Relaxed structures from a DFT study of an O vacancy holding one H in amorphous In-Ga oxide (In:Ga = 1:2)

They can include metastable forms and reference structures, such as a clean host or a free molecule. Learned potentials proposed many of the starting structures, and made any amorphous part.

A periodic cell (Ga48HIn24O107, charge +1), relaxed in r2SCAN:
180
Lattice="12.9683 0 0 0 12.9683 0 0 0 12.9683" pbc="T T T"
O 11.029 10.198 0.116
O 6.541 12.572 0.088
In 8.728 5.995 0.254
In 10.289 3.064 0.512
O 10.353 7.243 0.513
O 3.546 11.204 0.641
Ga 4.344 2.485 0.73
Ga 4.804 12.517 0.695
O 12.162 4.944 0.826
In 3.674 5.862 0.756
Ga 1.259 11.696 0.837
O 9.283 11.971 0.945
Ga 8.058 0.379 0.972
O 5.335 8.905 0.958
Ga 0.873 4.191 1.11
O 1.067 9.876 1.091
Ga 12.573 1.177 1.213
O 12.423 12.289 1.204
Ga 7.257 9.131 1.324
O 1.709 0.368 1.465
Ga 11.748 6.61 1.539
O 5.993 2.265 1.616
Ga 6.772 3.965 1.588
O 8.713 4.292 1.597
O 7.704 7.235 1.668
Ga 11.028 11.155 1.737
O 10.848 1.665 1.882
O 5.425 5.356 1.87
O 3.1 7.487 1.996
O 0.485 2.674 2.09
O 3.284 2.522 2.237
O 2.132 5.093 2.166
O 4.575 0.021 2.504
Ga 4.41 8.635 2.54
O 8.747 9.395 2.52
O 6.524 10.751 2.492
O 0.089 7.314 2.583
O 7.952 0.522 2.842
Ga 2.839 0.812 2.793
Ga 0.453 9.315 2.829
O 11.641 9.71 2.912
O 10.432 6.27 2.978
Ga 8.972 7.662 3.095
Ga 1.778 6.813 3.206
In 8.345 11.346 3.314
O 10.407 11.868 3.409
O 6.914 4.141 3.517
Ga 6.159 5.984 3.538
Ga 5.171 11.473 3.491
O 1.186 10.99 3.58
In 10.213 1.001 3.721
In 6.126 1.427 3.66
In 3.357 4.024 3.704
In 8.975 4.558 3.719
O 5.536 7.794 3.739
O 4.002 10.086 3.692
Ga 0.214 2.626 3.931
O 1.644 8.496 4.075
O 12.409 1.005 4.184
O 7.948 6.462 4.236
O 9.878 2.922 4.448
O 2.473 0.444 4.551
O 12.332 4.111 4.566
O 2.321 5.683 4.668
Ga 11.209 6.575 4.664
O 4.402 2.444 4.752
O 4.87 5.28 4.781
Ga 2.333 10.063 4.806
O 5.822 12.532 4.812
O 9.99 8.016 4.887
In 10.896 10.079 4.869
O 1.779 3.072 4.971
In 0.582 12.453 4.961
O 8.874 10.615 5.215
O 7.058 2.208 5.336
O 12.861 6.54 5.331
Ga 0.786 4.849 5.563
In 5.312 8.648 5.617
O 9.569 0.455 5.678
O 10.099 5.495 5.74
Ga 2.996 1.687 5.887
In 5.708 3.663 5.935
Ga 8.717 6.85 6.031
O 3.36 9.175 6.101
O 12.443 9.23 6.075
In 10.888 3.53 6.215
Ga 3.572 6.018 6.214
O 1.546 11.11 6.28
O 11.877 11.774 6.308
O 7.438 8.233 6.411
Ga 8.256 1.482 6.463
Ga 0.474 7.746 6.626
Ga 7.871 10.026 6.565
O 6.06 10.354 6.618
Ga 10.91 0.264 6.908
In 5.448 12.308 6.912
O 11.884 1.831 7.011
O 3.865 4.359 7.046
O 7.588 5.689 7.022
O 1.937 6.538 7.029
O 4.883 7.102 6.958
O 4.329 1.075 7.201
O 0.179 4.146 7.208
O 1.695 1.172 7.266
O 9.169 2.837 7.285
Ga 0.007 10.551 7.402
O 7.337 0.284 7.56
Ga 2.926 9.762 7.773
O 6.114 3.235 7.968
O 9.559 7.715 8.025
O 3.633 11.458 7.977
Ga 0.427 2.363 8.059
O 12.495 6.919 8.113
O 1.219 9.032 8.081
O 8.738 10.537 8.108
In 6.607 7.206 8.153
In 7.993 4.157 8.363
Ga 2.33 12.73 8.396
O 10.036 0.022 8.531
Ga 4.69 4.523 8.704
In 1.22 5.404 8.652
Ga 10.782 6.556 8.75
Ga 9.964 9.358 8.818
O 11.754 9.718 8.761
Ga 8.265 12.229 8.803
O 10 4.946 8.903
O 0.787 11.706 8.891
In 5.066 1.559 9.131
O 3.978 8.996 9.155
O 6.165 11.752 9.225
O 1.365 3.436 9.445
O 6.126 5.576 9.37
Ga 0 8.332 9.489
O 12.684 1.383 9.616
O 3.248 5.509 9.555
O 6.704 8.726 9.647
Ga 5.39 10.113 9.605
O 3.224 0.52 9.868
Ga 10.991 0.663 9.988
O 4.579 3.308 10.11
O 8.366 3.331 10.241
O 1.155 6.979 10.246
O 11.455 7.162 10.432
In 3.25 7.429 10.398
Ga 10.154 3.969 10.467
H 10.281 1.947 10.605
O 12.055 4.102 10.592
O 9.525 9.242 10.646
Ga 0.093 11.428 10.617
O 6.373 1.181 10.739
O 8.313 12.141 10.679
O 11.35 12.078 10.909
Ga 0.072 2.548 11.034
In 2.809 3.821 11.049
O 0.155 9.568 11.035
Ga 6.492 12.289 11.148
Ga 7.797 8.553 11.155
In 6.017 5.449 11.431
O 5.268 10.703 11.381
Ga 2.542 0.555 11.587
Ga 7.454 2.466 11.577
O 7.703 6.768 11.565
In 12.719 5.775 11.678
O 1.718 2.167 11.828
O 4.458 6.655 11.942
O 1.363 12.089 11.883
In 11.101 8.492 12.028
O 2.867 8.839 11.959
In 9.556 11.155 11.999
O 9.934 4.615 12.156
O 1.529 4.878 12.43
Ga 1.131 8.883 12.524
O 12.09 2.102 12.6
O 6.88 3.994 12.574
O 7.817 9.665 12.599
O 4.029 0.934 12.699
Ga 4.271 9.807 12.68
O 8.591 1.754 12.843
O 4.085 4.004 12.765
O 12.912 7.52 12.842

A periodic cell (Ga48HIn24O107, charge +1), relaxed in HSE06:
180
Lattice="12.9683 0 0 0 12.9683 0 0 0 12.9683" pbc="T T T"
O 11.028 10.205 0.109
O 6.526 12.574 0.068
In 8.762 6.025 0.286
In 10.234 3.028 0.486
O 10.388 7.257 0.5
O 3.566 11.205 0.615
Ga 4.794 12.529 0.682
Ga 4.322 2.484 0.754
O 12.182 4.981 0.817
In 3.698 5.852 0.777
Ga 1.222 11.713 0.827
O 9.293 11.986 0.906
Ga 8.039 0.356 0.965
O 5.357 8.912 0.975
Ga 0.87 4.21 1.112
O 1.063 9.894 1.077
Ga 12.545 1.202 1.199
O 12.405 12.315 1.204
Ga 7.285 9.14 1.325
O 1.708 0.357 1.475
Ga 11.763 6.623 1.542
O 5.967 2.276 1.641
Ga 6.761 3.966 1.577
O 8.689 4.303 1.584
O 7.738 7.258 1.672
Ga 11.017 11.166 1.728
O 10.831 1.687 1.88
O 5.46 5.38 1.858
O 3.128 7.47 2.013
O 0.468 2.684 2.08
O 2.14 5.091 2.173
O 3.275 2.507 2.267
O 4.572 0.009 2.497
O 8.757 9.401 2.541
O 6.543 10.746 2.517
O 0.112 7.332 2.566
Ga 4.437 8.62 2.551
O 7.93 0.497 2.832
Ga 2.837 0.791 2.799
Ga 0.469 9.319 2.819
O 11.663 9.745 2.924
O 10.437 6.278 2.975
Ga 8.97 7.665 3.117
Ga 1.79 6.815 3.21
In 8.347 11.338 3.341
O 10.384 11.877 3.389
O 6.912 4.14 3.507
Ga 5.174 11.469 3.486
Ga 6.146 5.952 3.563
O 1.21 10.98 3.565
In 10.208 0.998 3.704
In 6.119 1.417 3.661
In 3.323 3.999 3.727
In 8.956 4.562 3.694
O 4.016 10.077 3.682
O 5.53 7.765 3.768
Ga 0.203 2.612 3.919
O 1.647 8.494 4.079
O 12.399 0.994 4.177
O 7.948 6.452 4.245
O 9.847 2.922 4.406
O 2.445 0.434 4.552
O 12.314 4.082 4.581
O 2.306 5.67 4.679
Ga 11.197 6.553 4.671
O 4.37 2.421 4.771
O 4.852 5.231 4.787
Ga 2.347 10.057 4.802
O 5.786 12.541 4.811
O 9.989 8 4.891
In 10.902 10.056 4.866
In 0.565 12.423 4.919
O 1.758 3.057 4.956
O 8.903 10.607 5.227
O 7.027 2.199 5.34
O 12.85 6.525 5.332
Ga 0.771 4.83 5.553
In 5.327 8.648 5.624
O 9.583 0.483 5.666
O 10.09 5.476 5.734
Ga 2.976 1.656 5.893
In 5.65 3.607 5.969
Ga 8.72 6.841 6.044
O 3.39 9.2 6.101
O 12.437 9.225 6.075
In 10.846 3.497 6.165
Ga 3.572 6.011 6.219
O 1.533 11.107 6.249
O 11.884 11.782 6.295
Ga 8.242 1.469 6.45
O 7.447 8.228 6.428
Ga 0.472 7.739 6.62
Ga 7.891 10.014 6.57
O 6.088 10.362 6.571
Ga 10.925 0.277 6.894
O 4.9 7.093 6.938
In 5.45 12.295 6.916
O 11.882 1.858 6.999
O 1.96 6.579 7.032
O 3.864 4.371 7.076
O 7.62 5.707 7.075
O 4.344 1.066 7.21
O 0.25 4.158 7.214
O 1.712 1.199 7.3
O 9.148 2.837 7.259
Ga 0.018 10.554 7.387
O 7.35 0.25 7.537
Ga 2.94 9.756 7.776
O 6.11 3.246 7.987
O 9.606 7.729 8.012
O 3.618 11.462 7.955
Ga 0.426 2.391 8.063
O 12.515 6.918 8.116
O 1.228 9.049 8.071
O 8.754 10.529 8.11
In 6.598 7.191 8.156
In 8 4.141 8.361
Ga 2.326 12.729 8.403
O 10.047 0.03 8.512
In 1.259 5.425 8.642
Ga 4.689 4.524 8.734
Ga 10.803 6.565 8.753
Ga 9.989 9.36 8.817
O 11.774 9.722 8.757
Ga 8.287 12.223 8.788
O 9.984 4.977 8.923
O 0.784 11.719 8.881
In 5.027 1.552 9.144
O 3.991 8.988 9.161
O 6.164 11.723 9.214
O 6.114 5.583 9.397
O 1.327 3.478 9.483
Ga 0.021 8.341 9.48
O 12.658 1.422 9.605
O 3.254 5.518 9.573
Ga 5.414 10.085 9.618
O 6.721 8.697 9.654
O 3.216 0.499 9.881
Ga 10.983 0.668 9.982
O 4.526 3.285 10.1
O 8.38 3.323 10.236
O 1.176 6.993 10.236
O 11.479 7.178 10.43
In 3.262 7.427 10.416
Ga 10.136 4.022 10.486
H 10.24 1.896 10.65
O 12.02 4.13 10.633
O 9.546 9.242 10.645
Ga 0.095 11.43 10.602
O 6.369 1.169 10.709
O 8.316 12.125 10.661
O 11.354 12.074 10.885
Ga 0.048 2.574 11.03
O 0.18 9.579 11.024
In 2.793 3.824 11.066
Ga 6.499 12.278 11.127
Ga 7.826 8.557 11.156
In 6.057 5.497 11.45
O 5.302 10.678 11.382
Ga 2.525 0.564 11.594
Ga 7.434 2.465 11.557
O 7.733 6.78 11.598
In 12.748 5.798 11.675
O 1.692 2.167 11.815
O 1.347 12.101 11.882
O 4.462 6.638 11.957
In 11.132 8.506 12.025
O 2.893 8.834 11.968
In 9.572 11.162 11.981
O 9.886 4.603 12.184
O 1.518 4.876 12.427
Ga 1.153 8.904 12.512
O 12.059 2.112 12.593
O 6.822 3.968 12.551
O 7.84 9.663 12.599
O 4.01 0.948 12.706
Ga 4.298 9.805 12.687
O 8.544 1.753 12.848
O 4.036 3.995 12.797
O 12.936 7.543 12.822

A periodic cell (Ga48HIn24O107, net moment 1 μB), relaxed in r2SCAN:
180
Lattice="12.9683 0 0 0 12.9683 0 0 0 12.9683" pbc="T T T"
O 10.97 10.195 0.139
O 6.527 12.482 0.065
O 6.952 4.705 0.158
In 8.66 5.941 0.214
O 10.332 7.155 0.488
O 3.524 11.195 0.584
Ga 4.454 2.481 0.723
In 10.666 3.303 0.651
In 3.754 5.857 0.716
Ga 4.798 12.491 0.695
Ga 1.304 11.712 0.793
O 12.208 4.955 0.854
Ga 8.008 0.431 0.957
O 5.332 8.895 0.965
O 9.238 12.006 0.959
Ga 0.936 4.18 1.13
O 1.08 9.904 1.076
O 12.449 12.283 1.134
Ga 12.647 1.165 1.228
Ga 7.259 9.063 1.317
O 1.702 0.387 1.464
O 6.105 2.213 1.613
Ga 11.731 6.633 1.565
Ga 7.068 3.801 1.688
O 9.003 4.139 1.72
O 7.668 7.177 1.737
Ga 11.077 11.168 1.736
O 10.887 1.634 1.837
O 3.06 7.534 1.888
O 0.504 2.692 2.128
O 3.334 2.543 2.182
O 2.105 5.128 2.17
O 4.957 5.233 2.303
O 4.566 0.003 2.491
Ga 4.369 8.624 2.535
O 8.762 9.363 2.486
O 6.529 10.738 2.501
O 0.085 7.327 2.586
Ga 2.854 0.864 2.775
Ga 0.467 9.326 2.807
O 7.956 0.517 2.86
O 11.653 9.718 2.905
O 10.457 6.297 3.011
Ga 8.957 7.652 3.135
Ga 1.808 6.817 3.159
In 8.392 11.341 3.22
O 10.455 11.9 3.392
O 7.016 4.222 3.471
Ga 5.184 11.454 3.498
In 3.562 4.155 3.586
Ga 6.172 5.992 3.586
O 1.158 11.019 3.596
In 10.257 1.027 3.733
In 6.129 1.382 3.698
O 5.514 7.796 3.73
O 3.983 10.095 3.677
In 9.078 4.592 3.815
Ga 0.293 2.675 3.984
O 1.685 8.518 4.004
O 12.45 1.054 4.188
O 7.979 6.476 4.31
O 2.459 0.518 4.529
O 9.957 2.922 4.521
O 12.412 4.158 4.606
O 2.467 5.739 4.629
O 4.447 2.485 4.692
Ga 11.253 6.614 4.687
Ga 2.311 10.077 4.794
O 5.763 12.548 4.822
O 10.019 8.039 4.91
In 10.916 10.093 4.872
O 1.847 3.151 5.023
O 5.067 5.317 4.997
In 0.585 12.498 4.992
O 8.878 10.608 5.136
O 7.125 2.246 5.3
O 12.92 6.573 5.308
Ga 0.888 4.899 5.628
In 5.273 8.609 5.611
O 9.56 0.459 5.712
O 10.149 5.51 5.758
Ga 3 1.764 5.864
In 5.73 3.608 5.988
Ga 8.768 6.879 6.104
O 3.314 9.153 6.082
O 12.463 9.217 6.072
Ga 3.612 5.959 6.229
In 10.967 3.541 6.277
O 1.525 11.127 6.276
O 11.835 11.762 6.336
O 7.415 8.219 6.401
Ga 8.273 1.523 6.492
Ga 7.865 10.007 6.473
O 6.056 10.35 6.483
Ga 0.469 7.717 6.668
In 5.416 12.27 6.914
Ga 10.844 0.22 6.998
O 11.86 1.753 7.029
O 1.858 6.308 6.995
O 4.792 7.147 7.033
O 3.832 4.271 7.053
O 7.671 5.721 7.131
O 1.663 1.139 7.243
O 4.313 1.078 7.151
O 0.074 4.092 7.24
O 9.168 2.892 7.338
Ga 0 10.549 7.39
O 7.288 0.335 7.566
Ga 2.925 9.711 7.77
O 9.619 7.784 7.946
O 3.608 11.415 7.933
O 6.153 3.21 7.984
O 8.769 10.56 7.985
Ga 0.369 2.279 8.076
O 12.498 6.89 8.141
In 6.576 7.199 8.148
O 1.227 8.975 8.062
Ga 2.341 12.713 8.352
In 8.007 4.181 8.479
O 9.924 0.073 8.62
Ga 4.631 4.47 8.701
In 1.117 5.302 8.722
Ga 10.768 6.644 8.791
Ga 9.971 9.419 8.793
O 11.777 9.734 8.753
Ga 8.171 12.169 8.764
O 0.792 11.715 8.874
O 9.92 5.091 9.042
In 5.121 1.521 9.072
O 6.099 11.664 9.073
O 3.95 8.944 9.159
O 5.94 5.634 9.33
O 1.377 3.273 9.421
Ga 0.017 8.352 9.519
Ga 5.383 10.042 9.547
O 3.142 5.4 9.569
O 6.734 8.732 9.595
O 12.474 1.422 9.719
O 3.273 0.474 9.825
H 10.248 2.631 9.802
O 4.585 3.229 10.079
Ga 10.794 0.684 10.175
O 1.202 7.004 10.26
O 11.512 7.239 10.442
In 3.336 7.327 10.414
O 7.683 3.637 10.499
Ga 10.424 4.032 10.456
O 6.471 0.961 10.591
O 12.298 4.296 10.603
O 9.546 9.242 10.609
Ga 0.095 11.454 10.597
O 8.171 11.744 10.585
O 11.346 12.03 10.906
Ga 0.168 2.588 11.003
O 0.211 9.602 11.025
Ga 7.932 1.967 11.122
In 2.881 3.793 11.078
Ga 7.826 8.526 11.113
Ga 6.45 12.117 11.144
In 6.184 5.194 11.334
O 5.232 10.635 11.326
O 7.808 6.735 11.404
Ga 2.614 0.546 11.546
O 9.479 1.107 11.461
In 12.899 5.906 11.72
O 1.798 2.153 11.821
O 1.391 12.118 11.85
O 4.585 6.522 11.877
In 11.025 8.492 12.05
O 2.898 8.754 11.972
In 9.565 11.239 12.001
O 9.914 4.497 12.122
O 1.648 4.893 12.479
Ga 1.159 8.913 12.511
O 12.254 2.216 12.633
O 7.824 9.587 12.6
O 4.088 0.926 12.682
O 4.261 3.971 12.71
Ga 4.271 9.765 12.675
O 12.892 7.599 12.884

A periodic cell (Ga48HIn24O107, net moment 1 μB), relaxed in HSE06:
180
Lattice="12.9683 0 0 0 12.9683 0 0 0 12.9683" pbc="T T T"
O 6.515 12.496 0.048
O 10.967 10.19 0.127
O 6.926 4.738 0.176
In 8.666 5.938 0.234
O 10.355 7.132 0.468
O 3.538 11.197 0.559
Ga 4.438 2.483 0.746
In 10.668 3.312 0.662
In 3.787 5.845 0.743
Ga 4.792 12.5 0.684
Ga 1.275 11.72 0.783
O 12.196 4.948 0.877
O 9.251 12.012 0.926
Ga 8.001 0.409 0.962
O 5.354 8.906 0.977
Ga 0.924 4.187 1.135
O 1.08 9.912 1.06
O 12.433 12.292 1.134
Ga 12.636 1.173 1.227
Ga 7.287 9.068 1.312
O 1.69 0.374 1.478
O 6.088 2.226 1.633
Ga 11.731 6.623 1.572
Ga 7.07 3.799 1.684
O 8.998 4.147 1.722
O 7.705 7.197 1.727
Ga 11.061 11.173 1.725
O 10.887 1.652 1.845
O 3.093 7.52 1.902
O 0.505 2.69 2.129
O 3.328 2.526 2.208
O 2.108 5.127 2.162
O 4.94 5.221 2.347
Ga 4.403 8.607 2.544
O 8.766 9.367 2.508
O 6.545 10.735 2.526
O 4.559 12.958 2.484
O 0.105 7.334 2.553
Ga 2.851 0.845 2.779
Ga 0.477 9.322 2.792
O 7.932 0.488 2.86
O 11.671 9.745 2.913
O 10.459 6.306 3.016
Ga 8.949 7.65 3.148
Ga 1.819 6.814 3.15
In 8.39 11.335 3.248
O 10.434 11.908 3.373
O 7.026 4.224 3.464
Ga 5.184 11.451 3.494
In 3.544 4.135 3.596
Ga 6.155 5.954 3.64
O 1.183 11.003 3.577
In 10.268 1.027 3.726
In 6.122 1.371 3.7
O 4 10.079 3.67
In 9.07 4.591 3.809
O 5.513 7.766 3.76
Ga 0.297 2.662 3.981
O 1.681 8.509 4.002
O 12.45 1.044 4.195
O 7.978 6.468 4.32
O 2.432 0.511 4.53
O 9.943 2.921 4.503
O 12.408 4.135 4.612
O 2.461 5.721 4.628
O 4.421 2.462 4.701
Ga 11.239 6.599 4.699
Ga 2.322 10.063 4.784
O 5.72 12.557 4.822
O 10.014 8.026 4.915
In 10.919 10.071 4.865
In 0.574 12.463 4.947
O 1.84 3.14 5.018
O 5.061 5.262 5.03
O 8.905 10.602 5.149
O 7.096 2.234 5.31
O 12.909 6.564 5.305
Ga 0.88 4.892 5.619
In 5.284 8.623 5.613
O 9.577 0.478 5.699
O 10.139 5.493 5.755
Ga 2.978 1.741 5.867
In 5.669 3.54 6.029
Ga 8.77 6.878 6.116
O 3.338 9.177 6.08
O 12.453 9.212 6.07
In 10.962 3.523 6.248
Ga 3.616 5.948 6.231
O 1.512 11.119 6.246
O 11.844 11.765 6.319
O 7.421 8.22 6.417
O 6.081 10.365 6.44
Ga 8.272 1.516 6.477
Ga 7.881 10.001 6.479
Ga 0.463 7.714 6.66
In 5.424 12.268 6.916
Ga 10.863 0.227 6.979
O 11.866 1.77 7.029
O 1.867 6.33 6.982
O 4.802 7.149 7.006
O 3.819 4.281 7.092
O 4.337 1.086 7.156
O 0.095 4.106 7.232
O 7.697 5.745 7.18
O 1.687 1.171 7.282
O 9.162 2.892 7.316
Ga 0.007 10.551 7.373
O 7.31 0.305 7.543
Ga 2.933 9.714 7.769
O 9.663 7.791 7.932
O 3.597 11.427 7.91
O 6.149 3.227 8.011
O 1.232 8.985 8.046
O 8.78 10.547 7.991
Ga 0.368 2.309 8.083
O 12.516 6.889 8.143
In 6.559 7.194 8.143
Ga 2.338 12.715 8.361
In 8.027 4.172 8.468
O 9.939 0.067 8.596
Ga 4.626 4.478 8.732
In 1.15 5.324 8.697
O 11.793 9.741 8.745
Ga 10.787 6.646 8.794
Ga 9.993 9.415 8.79
Ga 8.189 12.161 8.752
O 0.791 11.725 8.866
In 5.085 1.527 9.087
O 9.908 5.119 9.072
O 6.104 11.638 9.063
O 3.957 8.942 9.161
O 1.336 3.323 9.439
O 5.903 5.668 9.353
Ga 0.032 8.365 9.51
O 3.138 5.411 9.594
O 6.739 8.708 9.6
Ga 5.399 10.023 9.559
O 12.45 1.459 9.718
O 3.273 0.455 9.836
H 10.205 2.666 9.773
O 4.537 3.217 10.079
Ga 10.793 0.682 10.154
O 1.216 7.017 10.248
In 3.346 7.328 10.431
O 11.531 7.264 10.433
O 7.656 3.651 10.481
Ga 10.401 4.044 10.476
O 6.472 0.954 10.556
O 9.561 9.237 10.604
Ga 0.099 11.456 10.586
O 8.184 11.748 10.576
O 12.255 4.306 10.661
O 11.351 12.035 10.891
Ga 0.143 2.61 11.013
O 0.242 9.615 11.008
Ga 7.928 1.975 11.069
In 2.865 3.804 11.096
Ga 7.845 8.533 11.109
Ga 6.462 12.114 11.13
In 6.224 5.258 11.339
O 5.258 10.622 11.327
O 9.468 1.121 11.409
O 7.827 6.75 11.431
Ga 2.604 0.553 11.55
In 12.922 5.926 11.699
O 1.781 2.154 11.792
O 1.38 12.13 11.849
O 4.579 6.511 11.896
O 2.917 8.753 11.978
In 9.581 11.242 11.984
O 9.855 4.456 12.142
In 11.033 8.485 12.055
O 1.611 4.875 12.474
Ga 1.172 8.923 12.495
O 12.244 2.221 12.645
O 7.84 9.587 12.595
O 4.069 0.939 12.694
O 4.214 3.967 12.74
Ga 4.29 9.765 12.68
O 12.906 7.608 12.857

A periodic cell (Ga48HIn24O107, charge -1), relaxed in r2SCAN:
180
Lattice="12.9683 0 0 0 12.9683 0 0 0 12.9683" pbc="T T T"
O 11.034 10.161 0.136
O 6.585 12.582 0.059
In 8.594 6.09 0.327
In 10.275 3.136 0.474
O 10.334 7.227 0.51
O 6.565 5.28 0.569
O 3.654 11.168 0.623
Ga 4.845 12.527 0.644
Ga 4.371 2.52 0.722
O 12.05 4.917 0.826
In 4.406 6.03 0.759
Ga 1.194 11.668 0.799
Ga 8.104 0.454 0.901
O 9.331 12.047 0.852
O 5.356 8.795 1.013
O 1.082 9.849 1.05
Ga 0.777 4.169 1.127
Ga 12.473 1.173 1.169
O 12.395 12.289 1.191
O 1.774 0.283 1.402
Ga 7.307 9.195 1.374
Ga 11.718 6.597 1.548
O 6.021 2.356 1.631
O 8.861 4.279 1.677
Ga 10.98 11.145 1.737
O 10.75 1.633 1.802
Ga 6.958 3.945 1.751
O 7.744 7.381 1.814
O 3.144 7.394 1.894
O 0.432 2.589 2.056
O 3.252 2.482 2.173
O 1.809 5.01 2.369
O 4.62 0.029 2.468
O 6.558 10.738 2.454
O 4.848 5.222 2.598
O 0.068 7.337 2.57
Ga 4.359 8.574 2.598
O 8.855 9.519 2.553
Ga 2.846 0.784 2.739
O 7.945 0.537 2.791
Ga 0.468 9.279 2.789
O 11.673 9.755 2.929
O 10.459 6.347 3.032
Ga 1.803 6.742 3.131
Ga 8.998 7.774 3.197
Ga 5.171 11.441 3.421
In 8.321 11.416 3.379
O 10.393 11.907 3.394
In 6.106 1.394 3.63
In 3.384 4.068 3.573
O 7.024 4.244 3.574
O 3.981 10.097 3.647
O 1.186 10.96 3.55
In 10.224 1.047 3.692
In 9.092 4.67 3.775
Ga 6.152 5.957 3.831
O 5.493 7.778 3.838
Ga 0.242 2.628 3.899
O 1.755 8.47 3.95
O 12.409 1.01 4.167
O 8.008 6.54 4.345
O 9.933 2.962 4.431
O 2.476 0.427 4.504
O 12.393 4.119 4.558
O 4.389 2.463 4.672
O 2.498 5.679 4.725
Ga 11.303 6.657 4.685
O 5.879 12.468 4.748
Ga 2.333 10.045 4.778
O 1.8 3.051 4.942
O 10.062 8.084 4.932
In 10.921 10.128 4.874
In 0.574 12.437 4.897
O 8.875 10.629 5.242
O 7.038 2.154 5.306
O 5.177 5.342 5.277
O 0.011 6.543 5.296
Ga 0.897 4.83 5.527
O 9.597 0.459 5.641
In 5.317 8.588 5.726
Ga 2.968 1.694 5.833
O 10.207 5.551 5.758
O 12.52 9.2 6.035
In 5.623 3.473 6.063
Ga 8.806 6.899 6.133
O 3.349 9.169 6.085
In 10.959 3.553 6.196
O 1.535 11.131 6.228
Ga 3.664 5.96 6.329
O 11.863 11.745 6.282
Ga 8.28 1.479 6.423
O 7.441 8.226 6.469
Ga 0.558 7.723 6.635
Ga 7.877 10.012 6.588
O 6.067 10.346 6.608
Ga 10.923 0.262 6.896
In 5.46 12.294 6.858
O 11.912 1.818 6.976
O 4.374 1.098 7.093
O 7.734 5.737 7.14
O 1.997 6.523 7.071
O 9.182 2.875 7.172
O 0.237 4.133 7.178
O 3.778 4.253 7.157
O 4.802 7.195 7.2
O 1.716 1.174 7.272
Ga 0.041 10.523 7.366
O 7.369 0.242 7.491
Ga 2.984 9.724 7.787
O 9.669 7.773 7.943
O 3.632 11.458 7.871
O 6.147 3.118 8.047
Ga 0.419 2.346 8.07
O 12.559 6.903 8.105
O 1.267 9.026 8.069
O 8.773 10.539 8.104
In 6.622 7.139 8.232
Ga 2.32 12.689 8.35
In 8.021 4.106 8.365
O 10.053 0.017 8.51
In 1.266 5.368 8.657
Ga 10.831 6.588 8.714
O 11.817 9.696 8.742
Ga 4.668 4.424 8.78
Ga 10.019 9.39 8.818
O 0.796 11.682 8.85
Ga 8.287 12.237 8.776
O 10.018 5.008 8.871
In 5.04 1.434 9.114
O 3.966 9.04 9.234
O 6.142 11.738 9.18
O 6.13 5.458 9.337
O 1.275 3.417 9.495
Ga 0.072 8.303 9.49
O 12.6 1.386 9.614
O 3.238 5.432 9.62
O 6.76 8.732 9.628
Ga 5.445 10.086 9.614
O 3.229 0.384 9.852
O 8.667 3.026 10.045
Ga 10.958 0.571 10.055
O 4.396 3.125 10.057
O 1.22 6.958 10.263
O 11.502 7.174 10.406
In 3.383 7.348 10.432
Ga 10.127 4.091 10.463
O 6.431 1.101 10.619
O 11.977 4.101 10.634
O 9.567 9.232 10.633
Ga 0.142 11.352 10.578
O 8.323 12.047 10.636
O 11.387 11.911 10.835
H 10.145 1.458 10.99
Ga 0.066 2.558 11.015
O 0.249 9.514 11.024
In 2.795 3.808 11.135
Ga 6.529 12.265 11.126
Ga 7.831 8.497 11.151
Ga 7.389 2.583 11.382
In 6.271 5.014 11.424
O 7.855 6.715 11.417
O 5.352 10.652 11.396
Ga 2.566 0.509 11.579
In 12.729 5.772 11.656
O 1.71 2.087 11.79
O 4.777 6.564 11.77
O 1.382 12.033 11.859
In 11.108 8.46 12.034
O 2.964 8.725 12.015
In 9.587 11.117 11.969
O 9.707 4.635 12.133
O 1.377 4.704 12.406
Ga 1.205 8.803 12.514
O 12.079 2.149 12.59
O 7.858 9.615 12.609
O 4.075 0.957 12.665
Ga 4.358 9.748 12.704
O 4.126 4.065 12.797
O 12.922 7.493 12.837
O 8.434 1.944 12.851
